Relaxed structures: amorphous B44Si39Ge17 oxide

A learned potential made each cell by melting and quenching, and DFT then relaxed it at 0 K.

A cell of the glass, with its volume free (B16Ge6O64Si14), relaxed in r2SCAN+rVV10:
100
Lattice="11.3738 0 0 0 11.3738 0 0 0 11.3738" pbc="T T T"
Si 6.372 7.119 0.171
O 8.177 10.019 0.296
O 5.812 11.122 0.414
O 10.893 10.615 0.478
O 10.329 3.515 0.766
B 9.378 2.557 0.943
O 0.314 5.758 0.906
O 9.699 1.23 0.99
O 8.065 2.961 1.029
O 6.195 8.497 1.009
O 7.013 5.979 1.115
Si 6.778 10.01 1.079
B 10.778 0.406 1.199
O 2.763 1.138 1.214
O 2.736 7.371 1.224
O 2.111 9.994 1.864
O 0.364 0.681 2.121
Si 1.921 0.191 2.215
B 7.323 2.854 2.174
Si 2.32 8.47 2.347
O 6.294 3.742 2.399
Si 6.481 5.345 2.509
Ge 0.251 6.297 2.554
O 6.905 10.331 2.65
O 0.857 7.921 2.822
O 5.092 6.111 2.872
O 7.717 1.945 3.092
O 9.969 6.348 3.117
O 3.577 8.496 3.386
O 1.089 5.158 3.587
O 2.486 0.51 3.701
O 7.546 5.638 3.69
B 7.093 9.595 3.783
Ge 4.906 7.498 3.907
O 6.342 8.5 4.122
Si 9.074 5.53 4.194
O 9.538 3.986 4.271
B 7.622 1.7 4.43
O 8.126 9.988 4.585
B 1.398 5.623 4.849
O 1.047 10.397 4.781
B 1.967 0.01 4.869
O 6.478 1.151 4.91
O 2.18 6.742 4.925
B 9.725 2.877 5.061
O 8.708 1.97 5.232
O 4.854 6.852 5.54
B 8.989 9.518 5.536
B 0.163 9.688 5.549
O 10.237 10.066 5.483
O 10.92 2.666 5.691
O 2.27 2.893 5.69
O 9.172 6.174 5.668
O 0.874 5.011 5.95
O 2.373 0.565 6.046
B 3.017 1.793 5.984
O 3.386 9.226 5.978
O 4.342 1.918 6.243
Ge 2.214 7.931 6.204
Si 5.626 0.927 6.259
Si 0.858 3.425 6.277
O 0.587 8.607 6.267
O 5.135 10.773 6.298
B 5.727 7.374 6.483
O 8.636 8.61 6.485
B 4.629 9.529 6.479
O 6.851 6.693 6.839
Si 8.434 7.043 6.814
O 5.448 8.584 7.069
O 6.545 1.348 7.506
O 2.37 6.974 7.654
O 0.899 3.167 7.858
O 9.118 6.643 8.223
O 8.721 1.742 8.428
B 7.409 1.346 8.543
O 2.797 9.048 8.667
B 2.564 7.678 8.788
B 9.717 1.109 9.134
O 4.843 10.754 9.345
Si 0.536 2.981 9.401
O 9.548 11.136 9.369
O 10.829 1.776 9.555
O 6.976 0.976 9.79
Si 3.438 10.044 9.774
Ge 8.973 7.086 9.892
O 0.028 4.404 9.967
O 2.559 7.029 9.979
O 2.373 11.218 10.106
O 7.289 7.383 10.239
O 9.996 8.476 10.198
O 1.844 2.62 10.284
Si 5.564 0.46 10.355
O 4.523 1.697 10.53
Ge 9.641 10.091 10.755
Ge 2.842 1.358 10.876
O 9.422 5.771 10.925
O 3.785 9.097 11.032
O 4.877 6.672 11.107
Si 3.502 7.507 11.203
Si 10.7 4.879 11.341

A cell of the glass, with its volume free (B16Ge6O64Si14), relaxed in r2SCAN+rVV10:
100
Lattice="11.5877 0 0 0 11.5877 0 0 0 11.5877" pbc="T T T"
O 0.043 10.389 0.108
O 2.069 0.526 0.156
O 10.663 1.605 0.303
B 2.744 6.187 0.264
O 5.702 6.343 0.261
Ge 7.41 6.686 0.325
B 0.348 6.805 0.438
O 7.962 1.558 0.555
O 5.581 1.688 0.602
Si 1.329 10.927 0.926
O 9.472 11.005 0.908
O 2.385 9.702 1.03
Si 9.393 1.019 1.126
B 6.764 1.372 1.194
O 3.177 6.989 1.29
O 0.48 7.646 1.524
O 8.108 6.542 1.928
Ge 2.106 8.228 1.898
O 6.751 0.841 2.45
O 0.975 11.444 2.418
O 9.498 1.455 2.673
B 7.78 7.009 3.164
O 6.717 7.847 3.34
O 2.727 1.564 3.589
O 2.467 8.553 3.564
Si 1.457 0.582 3.779
Si 6.497 1.026 4.021
O 4.623 7.118 4.131
Ge 10.138 0.989 4.216
O 8.54 6.634 4.246
B 5.67 8.003 4.189
O 4.903 0.955 4.272
O 0.212 1.459 4.316
B 3.881 1.865 4.254
O 10.172 10.856 4.407
O 7.101 2.442 4.562
O 11.108 6.056 4.598
O 2.163 6.211 4.598
Si 3.114 7.496 4.62
O 10.321 8.556 4.645
O 7.289 11.45 4.779
O 4.022 3.059 4.905
B 9.637 9.714 4.908
O 1.849 11.013 4.864
Si 9.887 7.039 5.032
O 5.65 9.087 5.051
B 8.227 2.77 5.283
Si 0.864 5.555 5.301
O 9.323 1.965 5.396
O 1.123 3.934 5.42
O 8.484 9.63 5.645
B 7.522 10.59 5.806
O 8.249 3.945 5.984
O 3.252 8.162 6.112
O 5.689 4.677 6.302
Si 4.49 3.579 6.355
Ge 4.619 9.21 6.49
Ge 2.249 11.196 6.533
O 9.76 6.92 6.629
O 3.893 10.766 6.849
O 1.93 1.286 6.91
Si 1.613 4.193 6.988
Si 7.137 4.489 7.028
O 0.997 5.725 6.96
O 6.851 10.708 6.99
O 3.225 4.247 7.101
O 5.001 2.342 7.3
O 1.142 10.19 7.502
B 11.45 10.457 7.605
O 7.648 5.858 7.683
O 10.263 10.735 7.658
O 5.634 8.9 7.895
Si 9.092 6.518 8.028
B 6.663 9.825 8.04
B 1.598 1.86 8.114
O 1.092 3.138 8.095
O 6.95 3.367 8.202
B 5.888 2.518 8.345
O 10.061 5.485 8.849
O 8.875 7.804 8.957
O 7.394 9.906 9.176
O 1.791 1.194 9.275
O 5.67 1.91 9.544
Si 8.396 8.933 10.001
O 9.72 9.684 10.538
Ge 9.916 5.358 10.588
Si 2.058 1.793 10.774
O 3.48 2.515 10.851
Si 5.088 2.543 10.912
O 8.21 5.522 10.902
O 0.91 2.879 11.128
O 5.587 4.077 11.098
O 10.296 3.796 11.202
O 3.629 5.369 11.226
O 7.619 8.294 11.276
B 11.163 2.779 11.392
B 4.991 5.269 11.4
O 1.422 6.158 11.447
O 10.681 6.632 11.518
B 10.27 10.35 11.584

A cell of the glass, with its volume free (B16Ge6O64Si14), relaxed in r2SCAN+rVV10:
100
Lattice="11.2874 0 0 0 11.2874 0 0 0 11.2874" pbc="T T T"
B 8.448 11.095 0.254
O 3.613 8.123 0.449
Ge 4.376 9.693 0.362
O 5.052 4.779 0.699
B 2.401 0.152 0.904
O 5.975 9.53 0.975
O 8.794 6.445 1.135
O 3.484 10.776 1.445
O 10.265 2.388 1.469
O 7.996 11.099 1.544
O 1.623 0.913 1.733
B 3.064 7.907 1.69
O 1.756 8.238 1.878
O 3.39 2.72 1.97
Ge 4.548 3.972 2.158
O 10.241 4.906 2.191
Si 6.893 10.087 2.197
B 9.328 5.892 2.299
O 10.522 8.247 2.423
Si 10.673 3.416 2.64
Si 2.082 2.126 2.715
O 3.862 7.532 2.721
O 0.981 3.303 2.781
O 5.911 3.177 2.905
O 7.658 8.858 2.912
Si 0.717 8.233 3.096
O 3.984 5.227 3.236
O 5.989 10.871 3.273
B 4.454 6.517 3.385
O 8.923 6.415 3.508
Ge 9.115 8.17 3.499
O 9.916 3.048 4.03
O 0.973 6.959 4.101
O 0.761 9.55 4.078
O 5.503 6.8 4.213
B 5.009 10.707 4.212
O 2.296 1.672 4.257
Si 6.194 3.275 4.489
O 4.32 0.529 4.597
O 6.979 4.676 4.801
O 4.757 9.475 4.754
O 7.143 2.055 4.94
O 9.615 8.928 4.992
B 3.158 1.039 5.101
B 10.067 3.576 5.291
O 4.826 3.3 5.413
Si 6.243 5.984 5.403
Si 11.126 9.404 5.435
O 11.163 4.329 5.573
O 3.041 7.571 5.597
Si 1.484 7.108 5.662
Si 3.956 8.841 6.019
O 9.121 3.346 6.244
O 7.219 6.991 6.215
O 11.088 10.789 6.227
Si 8.021 2.158 6.293
O 0.532 8.248 6.333
O 2.829 0.971 6.446
B 4.503 4.207 6.41
O 8.797 0.768 6.521
O 5.13 5.425 6.469
O 1.361 5.795 6.576
O 2.927 9.916 6.615
B 0.486 4.757 6.727
O 5.004 8.439 7.175
B 2.787 11.123 7.217
Si 10.194 0.361 7.253
O 3.54 3.932 7.335
O 7.003 2.52 7.501
O 11.036 1.661 7.648
Ge 6.627 7.966 7.558
O 7.657 9.336 7.77
O 0.289 4.194 7.954
O 2.494 11.184 8.542
O 9.785 10.817 8.57
O 4.703 1.767 8.703
Si 0.329 2.749 8.691
Si 6.319 1.871 8.824
Ge 3.446 2.996 8.79
O 6.93 0.407 9.047
O 1.859 2.399 9.02
Ge 8.15 10.425 9.029
O 6.692 7.148 9.073
B 6.386 5.951 9.626
O 5.093 5.54 9.751
B 2.912 10.927 9.798
O 6.614 2.925 10.024
O 4.133 10.298 10.023
O 10.781 2.688 10.077
O 7.416 5.184 10.1
O 9.876 7.036 10.208
O 3.646 3.777 10.35
B 7.534 3.866 10.421
B 4.595 4.68 10.691
O 8.218 10.002 10.727
O 2.11 0.062 10.847
O 9.089 0.887 10.996
Si 9.716 2.353 11.248
O 8.599 3.518 11.172
B 9.348 6.706 11.253

A cell of the glass, with its volume free (B16Ge6O64Si14), relaxed in r2SCAN+rVV10:
100
Lattice="11.1224 0 0 0 11.1224 0 0 0 11.1224" pbc="T T T"
O 8.484 7.559 0.634
O 5.037 8.444 1.04
O 10.028 4.239 1.132
O 4.759 5.133 1.183
Ge 8.358 9.218 1.184
O 6.955 5.938 1.452
O 0.781 0.095 1.59
B 8.103 6.656 1.621
Si 0.172 9.715 1.552
B 5.661 5.879 1.895
B 5.653 9.207 2.021
O 9.758 9.707 2.104
O 6.998 9.094 2.288
O 1.152 8.764 2.421
O 0.373 2.552 2.507
Si 10.149 3.424 2.522
O 8.892 2.41 2.725
O 8.892 6.532 2.727
Si 1.042 1.124 2.798
O 4.948 10.111 2.765
O 2.605 1.34 3.104
O 5.316 6.483 3.075
O 7.131 0.49 3.307
O 10.243 4.505 3.702
O 2.768 7.024 3.704
Si 1.417 7.92 3.785
Si 8.168 1.563 3.899
Si 9.912 6.079 3.88
O 0.146 6.934 3.945
Si 5.769 10.959 3.906
O 0.385 0.487 4.155
Si 4.251 6.675 4.278
O 4.95 1.121 4.44
Ge 3.256 1.272 4.725
O 9.261 0.758 4.788
O 7.424 2.607 4.887
B 10.579 1.039 4.996
O 4.31 5.268 5.112
O 1.541 8.912 5.055
O 6.037 9.941 5.132
O 4.723 7.937 5.173
O 9.163 6.177 5.304
O 2.814 10.893 5.503
O 2.887 2.743 5.58
B 5.328 8.98 5.8
B 1.759 10.053 5.779
O 10.994 1.911 5.952
Ge 3.334 4.314 6.193
O 1.881 5.279 6.396
Si 7.338 2.778 6.478
B 9.284 6.866 6.454
O 9.674 8.171 6.49
O 6.929 4.309 6.777
O 0.966 10.319 6.858
O 6.258 1.765 7.136
O 8.732 2.45 7.229
O 5.316 9.078 7.181
Si 10.334 2.507 7.303
B 9.172 9.05 7.438
O 10.778 4.049 7.509
B 1.731 6.125 7.457
O 8.975 6.236 7.643
O 6.287 6.785 7.656
O 3.993 4.058 7.809
O 7.87 8.993 7.805
Ge 7.405 5.507 7.929
O 2.777 6.909 7.902
B 0.265 9.812 7.901
O 10.017 9.961 7.976
O 0.543 6.163 8.137
Si 6.429 8.341 8.087
B 10.886 5.063 8.426
O 10.858 1.663 8.579
Si 6.046 1.57 8.731
O 1.93 2.379 8.922
O 0.925 9.141 8.893
O 4.461 1.489 9.052
Ge 3.544 2.982 9.134
O 6.987 0.365 9.248
B 0.682 2.214 9.417
O 6.498 2.916 9.517
O 7.585 4.975 9.574
Ge 2.919 7.343 9.599
O 10.455 4.946 9.719
O 6.183 8.41 9.679
B 7.604 3.625 9.846
O 3.662 8.915 9.888
B 0.759 8.655 10.168
O 3.988 6.188 10.335
O 8.706 3.031 10.38
B 6.93 10.802 10.423
O 1.438 7.511 10.516
O 0.266 2.688 10.634
Si 10.138 3.73 10.733
O 3.752 3.809 10.652
Si 5.067 9.062 10.661
O 5.663 10.556 10.941
O 8.082 10.376 11.021
B 4.168 5.051 11.081
O 0.043 9.316 11.109

A cell of the glass, with its volume free (B16Ge6O64Si14), relaxed in r2SCAN+rVV10:
100
Lattice="11.5085 0 0 0 11.5085 0 0 0 11.5085" pbc="T T T"
Si 8.904 3.449 0.183
B 4.913 1.511 0.402
O 9.22 1.869 0.47
O 7.446 3.946 0.635
O 2.061 1.948 0.675
Si 5.852 4.02 0.671
O 2.897 4.48 0.825
O 0.254 6.321 0.792
O 0.057 0.634 0.899
O 4.434 0.418 1.047
Si 11.418 4.777 1.02
O 3.472 7.207 0.985
O 9.859 4.406 1.063
O 5.333 2.563 1.19
O 7.665 7.618 1.194
B 1.33 0.922 1.258
B 0.042 7.486 1.48
O 10.317 8.045 1.526
O 5.244 5.187 1.621
Si 3.687 5.665 1.58
O 1.11 8.086 2.088
O 1.958 0.15 2.214
Si 8.826 8.214 2.154
O 0.51 4.319 2.45
Si 2.647 7.646 2.361
O 8.704 9.823 2.455
Ge 3.603 0.736 2.558
O 2.944 6.116 2.997
O 3.203 2.341 3.238
O 3.262 8.797 3.309
B 9.664 10.375 3.279
O 9.76 0.217 3.408
O 11.273 2.32 3.441
B 11.448 3.671 3.504
O 8.771 7.43 3.57
O 4.634 11.476 3.72
O 10.543 9.575 3.993
Si 10.627 1.169 4.394
O 11.229 6.721 4.462
O 11.066 4.324 4.633
Ge 10.061 8.014 4.622
Si 3.098 9.117 4.903
Ge 3.106 2.34 4.989
B 4.849 11.12 5.032
O 0.297 0.37 5.142
B 11.038 5.56 5.183
O 1.787 10.041 5.16
B 1.551 11.385 5.241
O 5.103 7.053 5.399
O 2.622 0.72 5.486
O 9.711 1.844 5.545
O 4.403 9.905 5.477
O 4.716 2.601 5.566
O 2.855 7.681 5.641
B 3.804 6.688 5.653
O 2.077 3.504 5.776
O 5.623 0.388 5.871
O 3.534 5.375 5.865
O 7.307 7.573 5.938
B 5.633 1.735 6.087
O 9.516 8.394 6.226
B 2.454 4.707 6.342
B 6.088 7.117 6.325
O 10.803 5.641 6.525
B 8.166 8.456 6.503
O 8.592 0.045 6.556
B 9.136 1.312 6.664
O 6.587 2.342 6.886
O 7.704 9.472 7.282
O 1.732 5.232 7.37
O 5.833 6.69 7.615
B 8.295 10.68 7.56
O 9.108 1.991 7.843
B 6.196 3.3 7.792
Si 0.174 5.165 7.797
O 7.048 4.289 8.199
O 8.628 6.613 8.201
O 4.917 3.149 8.319
O 11.36 3.664 8.284
Ge 7.042 5.986 8.663
O 8.605 10.965 8.857
Ge 10.127 2.71 9.027
O 11.402 6.261 8.968
Ge 9.944 7.137 9.266
O 10.21 8.877 9.311
Si 4.467 3.053 9.851
O 10.878 1.443 9.974
O 2.863 3.246 10.028
Si 9.114 9.913 9.975
O 9.134 3.693 10.094
O 6.725 6.55 10.318
O 4.88 1.623 10.539
O 7.895 8.981 10.511
O 5.265 4.208 10.673
O 9.277 6.741 10.836
Si 7.832 7.462 11.103
O 9.729 10.843 11.148
O 0.58 3.941 11.298
Si 10.334 0.821 11.384
Si 2.092 3.391 11.448

A cell of the glass, with its volume free (B16Ge7O66Si14), relaxed in r2SCAN+rVV10:
103
Lattice="11.5821 0 0 0 11.5821 0 0 0 11.5821" pbc="T T T"
Ge 2.187 10.904 0.167
O 0.943 7.478 0.291
O 5.604 1.531 0.37
O 9.801 4.088 0.395
O 3.615 0.263 0.549
O 8.064 2.473 0.508
Si 2.323 6.697 0.655
B 9.29 2.942 0.918
O 5.596 5.917 0.947
Si 6.712 2.145 1.34
O 2.055 5.286 1.404
O 3.125 7.691 1.642
O 1.854 10.026 1.626
O 10.052 2.255 1.824
O 6.196 3.524 1.999
Si 6.064 5.093 2.28
O 7.041 1.122 2.546
B 1.263 5.006 2.456
Si 2.617 8.939 2.536
O 11.518 5.428 2.663
O 7.501 5.77 2.728
O 3.896 9.666 3.239
O 6.431 8.422 3.389
Ge 10.107 1.965 3.522
O 5.001 5.307 3.477
O 1.619 4.254 3.585
O 11.118 0.573 3.724
O 1.691 8.339 3.736
B 7.384 1.158 3.864
Ge 7.445 7.07 3.901
Si 0.086 4.635 4.12
O 8.993 7.775 4.131
O 8.583 1.638 4.314
Ge 4.997 8.833 4.296
O 10.691 3.379 4.374
O 6.518 0.649 4.793
O 1.007 10.288 4.842
O 4.248 7.376 4.918
B 1.527 9.033 4.909
Si 5.052 5.968 4.968
O 9.952 10.145 5.031
Si 11.245 11.144 4.984
O 5.196 2.534 5.28
O 6.634 6.329 5.287
B 5.465 1.195 5.437
O 0.043 5.573 5.415
Si 9.574 8.616 5.397
O 5.318 9.873 5.645
O 10.964 7.858 5.704
O 4.397 5.042 6.089
O 1.99 8.528 6.098
O 2.395 3.018 6.237
B 11.389 6.66 6.193
O 4.63 0.478 6.257
O 11.418 0.478 6.31
B 4.44 10.704 6.29
Ge 4.12 3.355 6.381
O 8.489 8.523 6.598
O 3.378 10.254 7.01
O 9.442 4.279 7.238
B 2.628 9.109 7.152
B 10.135 3.104 7.431
O 11.509 3.075 7.356
Si 1.483 3.419 7.526
O 11.518 6.604 7.551
O 9.49 1.918 7.692
Ge 10.599 0.545 7.832
O 1.686 5.016 7.752
O 4.593 3.023 8.036
O 8.523 6.341 8.016
Si 8.028 7.877 8.012
O 9.992 10.491 7.984
O 6.42 7.921 8.186
B 9.055 5.113 8.253
B 0.77 5.85 8.316
O 2.511 8.575 8.399
O 2.094 2.681 8.829
O 4.672 6.17 9.147
O 11.574 0.744 9.279
Si 3.622 2.901 9.336
O 8.649 8.744 9.258
Si 5.448 7.582 9.437
Si 10 9.634 9.373
O 9.269 4.652 9.52
B 3.15 9.114 9.514
O 11.233 8.592 9.563
O 0.645 5.89 9.67
O 4.468 8.84 9.73
B 3.829 5.601 10.076
O 3.998 1.632 10.236
O 3.698 4.258 10.221
O 2.402 9.885 10.345
B 11.373 0.016 10.431
Ge 11.441 7.183 10.556
O 10.27 10.745 10.553
O 6.345 7.326 10.761
O 3.18 6.47 10.903
Si 9.144 5.222 11.031
O 9.917 6.633 11.186
O 0.7 0.172 11.442
B 4.399 1.151 11.444
O 7.603 5.429 11.438
B 6.522 6.247 11.569
